Relaxed crystal structures

PuAg2 (P6/mmm), relaxed in r2SCAN:
{"group": "P6/mmm", "cell": {"a": 5.001, "c": 2.954}, "sites": [["Pu", "1a", 0, 0, 0], ["Ag", "2d", "1/3", "2/3", 0.5]]}
